Relaxed surfaces of Cu3Sn (P63/mmc)

Miller indices refer to the conventional cell with roughly a = 5.5 Å, c = 4.3 Å. A slab's termination, or an adsorbate's site, needn't be the most stable one. Unless it was free, the lattice is the bulk crystal's, which may come from another functional.

A (10-10) slab with O added as an adsorbate (Cu24OSn8), relaxed in RPBE with the first 16 atoms held:
33
Lattice="4.3671 5.6571 0 -4.3671 5.6571 0 0 0 22.4454" pbc="T T F"
Sn -1.092 5.657 5.793
Sn 3.275 5.657 5.793
Cu -1.092 2.829 6.225
Cu -1.092 8.486 6.225
Cu 1.092 1.494 6.708
Cu 1.092 4.163 6.708
Cu 1.092 7.151 6.708
Cu 1.092 9.82 6.708
Cu -1.092 1.438 8.326
Cu -1.092 4.219 8.326
Cu -1.092 7.095 8.326
Cu -1.092 9.876 8.326
Cu 1.092 2.829 8.946
Cu 1.092 8.486 8.946
Sn -3.275 5.657 9.147
Sn 1.092 5.657 9.147
Sn -1.09 2.843 10.756
Sn -1.118 8.496 10.816
Cu -1.103 5.638 11.001
Cu 3.282 5.662 10.996
Cu -3.27 7.048 11.608
Cu 1.061 9.89 11.648
Cu 1.096 4.311 11.667
Cu 1.075 7.04 11.655
Cu 3.247 7.086 13.148
Cu -1.022 4.236 13.223
Cu -1.051 6.951 13.21
Cu 3.364 4.411 13.277
Cu -3.127 5.611 13.72
Cu 1.09 5.758 13.858
Sn 1.029 2.636 14.245
Sn 1.117 8.511 14.23
O 2.061 4.341 14.802

A (10-10) slab with O added as an adsorbate (Cu24OSn8), relaxed in RPBE with the first 16 atoms held:
33
Lattice="4.3671 5.6571 0 -4.3671 5.6571 0 0 0 22.4454" pbc="T T F"
Sn -1.092 5.657 5.793
Sn 3.275 5.657 5.793
Cu -1.092 2.829 6.225
Cu -1.092 8.486 6.225
Cu 1.092 1.494 6.708
Cu 1.092 4.163 6.708
Cu 1.092 7.151 6.708
Cu 1.092 9.82 6.708
Cu -1.092 1.438 8.326
Cu -1.092 4.219 8.326
Cu -1.092 7.095 8.326
Cu -1.092 9.876 8.326
Cu 1.092 2.829 8.946
Cu 1.092 8.486 8.946
Sn -3.275 5.657 9.147
Sn 1.092 5.657 9.147
Sn -1.092 8.485 10.746
Sn -1.092 2.828 10.799
Cu 3.275 5.628 10.949
Cu -1.092 5.685 10.949
Cu 1.095 1.421 11.649
Cu 1.095 4.235 11.649
Cu 1.089 7.078 11.649
Cu 1.089 9.893 11.649
Cu -1.092 4.407 13.17
Cu 3.275 4.361 13.164
Cu 3.275 6.906 13.17
Cu -1.092 6.953 13.163
Cu -3.275 5.657 13.726
Cu 1.092 5.657 13.726
Sn 1.026 2.828 14.324
Sn 1.158 8.485 14.324
O -1.092 8.485 14.539

A (10-10) slab with O2H added as an adsorbate (Cu24HO2Sn8), relaxed in RPBE with the first 16 atoms held:
35
Lattice="4.3671 5.6571 0 -4.3671 5.6571 0 0 0 22.4454" pbc="T T F"
Sn -1.092 5.657 5.793
Sn 3.275 5.657 5.793
Cu -1.092 2.829 6.225
Cu -1.092 8.486 6.225
Cu 1.092 1.494 6.708
Cu 1.092 4.163 6.708
Cu 1.092 7.151 6.708
Cu 1.092 9.82 6.708
Cu -1.092 1.438 8.326
Cu -1.092 4.219 8.326
Cu -1.092 7.095 8.326
Cu -1.092 9.876 8.326
Cu 1.092 2.829 8.946
Cu 1.092 8.486 8.946
Sn -3.275 5.657 9.147
Sn 1.092 5.657 9.147
Sn -1.064 2.872 10.802
Sn -1.118 8.527 10.804
Cu -1.08 5.701 11.006
Cu 3.264 5.701 10.999
Cu -3.276 7.015 11.548
Cu -3.275 4.273 11.62
Cu 1.092 7.097 11.693
Cu 1.094 4.408 11.767
Cu -1.086 4.367 13.235
Cu 3.273 4.376 13.232
Cu 3.279 7.053 13.242
Cu -1.094 7.051 13.252
Cu -3.27 5.712 13.72
Cu 1.094 5.773 13.898
Sn 1.098 2.828 14.155
Sn 1.091 8.587 14.178
O 1.03 4.957 16.128
O 1.114 3.476 16.187
H 0.114 5.094 16.444

A (10-10) slab with O2H added as an adsorbate (Cu24HO2Sn8), relaxed in RPBE with the first 16 atoms held:
35
Lattice="4.3671 5.6571 0 -4.3671 5.6571 0 0 0 22.4454" pbc="T T F"
Sn -1.092 5.657 5.793
Sn 3.275 5.657 5.793
Cu -1.092 2.829 6.225
Cu -1.092 8.486 6.225
Cu 1.092 1.494 6.708
Cu 1.092 4.163 6.708
Cu 1.092 7.151 6.708
Cu 1.092 9.82 6.708
Cu -1.092 1.438 8.326
Cu -1.092 4.219 8.326
Cu -1.092 7.095 8.326
Cu -1.092 9.876 8.326
Cu 1.092 2.829 8.946
Cu 1.092 8.486 8.946
Sn -3.275 5.657 9.147
Sn 1.092 5.657 9.147
Sn -1.061 2.775 10.807
Sn -1.118 8.426 10.807
Cu -1.115 5.591 10.999
Cu 3.297 5.585 11.001
Cu 1.091 4.303 11.526
Cu 1.108 7.035 11.622
Cu -3.277 6.87 11.803
Cu 1.088 9.856 11.751
Cu -1.068 6.931 13.203
Cu 3.267 6.913 13.215
Cu -1.095 4.255 13.251
Cu -1.102 9.871 13.252
Cu 1.088 5.598 13.724
Cu -3.289 5.467 13.986
Sn 1.082 2.814 14.105
Sn 1.098 8.35 14.238
O -3.369 6.819 15.594
H -1.604 6.444 16.294
O -2.417 6.772 16.733
